Relaxed point defects in LuMoP3O12 (R-3)

Each is one defect in a periodic cell, named by the atoms that it adds and removes. Nearby atoms may have rearranged, and its site needn't be the most stable one. Unless it was free, the lattice is the bulk crystal's, which may come from another functional.

One interstitial Ag atom (AgLu4Mo4O48P12, net moment 1 μB), relaxed in r2SCAN with the lattice free:
69
Lattice="-4.3613 -7.5659 -0.0204 -8.7244 0.0011 -0.0215 17.4097 10.0666 -15.3298" pbc="T T T"
O 7.165 5.05 -14.755
O 9.527 6.31 -14.753
Mo 13.076 7.504 -14.85
O 9.437 3.631 -14.735
O 13.913 6.203 -13.785
O 11.519 7.437 -13.803
O 13.779 8.892 -13.801
P 9.828 2.809 -13.46
P 6.268 5.099 -13.471
P 10.028 7.039 -13.459
O 11.309 2.851 -13.295
O 5.569 3.791 -13.327
O 9.241 8.292 -13.275
O 8.994 3.242 -12.294
O 7.071 5.585 -12.304
O 10.066 6.078 -12.311
Lu 4.348 2.468 -12.102
Lu 8.714 4.977 -11.001
O 6.047 2.076 -10.774
O 3.87 4.179 -10.802
O 3.154 1.243 -10.716
O 3.843 -0.96 -9.633
P 6.841 2.403 -9.553
O 7.577 3.725 -9.581
O 1.659 4.627 -9.614
P 3.171 4.641 -9.567
P 3.097 0.351 -9.52
O -0.735 -1.454 -9.279
O 1.575 -0.01 -9.261
O -0.853 1.259 -9.321
O 5.918 2.414 -8.285
O 3.616 3.807 -8.328
Mo 0.006 -0.057 -8.236
O 3.565 1.058 -8.226
Ag 0.009 4.996 -7.697
O 0.816 1.369 -7.168
Mo 4.375 2.484 -7.158
O 0.765 -1.38 -7.066
O -1.537 0.013 -7.108
O 5.234 1.167 -6.073
O 2.807 2.437 -6.132
O 5.116 3.881 -6.115
P 1.284 2.076 -5.874
P 1.21 -2.214 -5.827
O 2.722 -2.2 -5.78
O -3.196 -1.298 -5.812
P -2.46 0.023 -5.841
O 0.538 3.387 -5.761
O 1.227 1.184 -4.677
O 0.51 -1.752 -4.592
O -1.666 0.351 -4.62
Lu -4.333 -2.55 -4.393
Lu 0.033 -0.042 -3.292
O -5.685 -3.65 -3.082
O -2.691 -3.158 -3.09
O -4.612 -0.815 -3.1
O -4.86 -5.864 -2.119
O -1.188 -1.364 -2.067
O -6.927 -0.424 -2.099
P -5.648 -4.612 -1.934
P -1.887 -2.673 -1.923
P -5.447 -0.382 -1.933
O -9.398 -6.465 -1.593
O -7.138 -5.01 -1.59
O -9.532 -3.776 -1.609
O -5.056 -1.204 -0.658
O -5.146 -3.883 -0.641
O -2.784 -2.623 -0.638
Mo -8.695 -5.077 -0.544
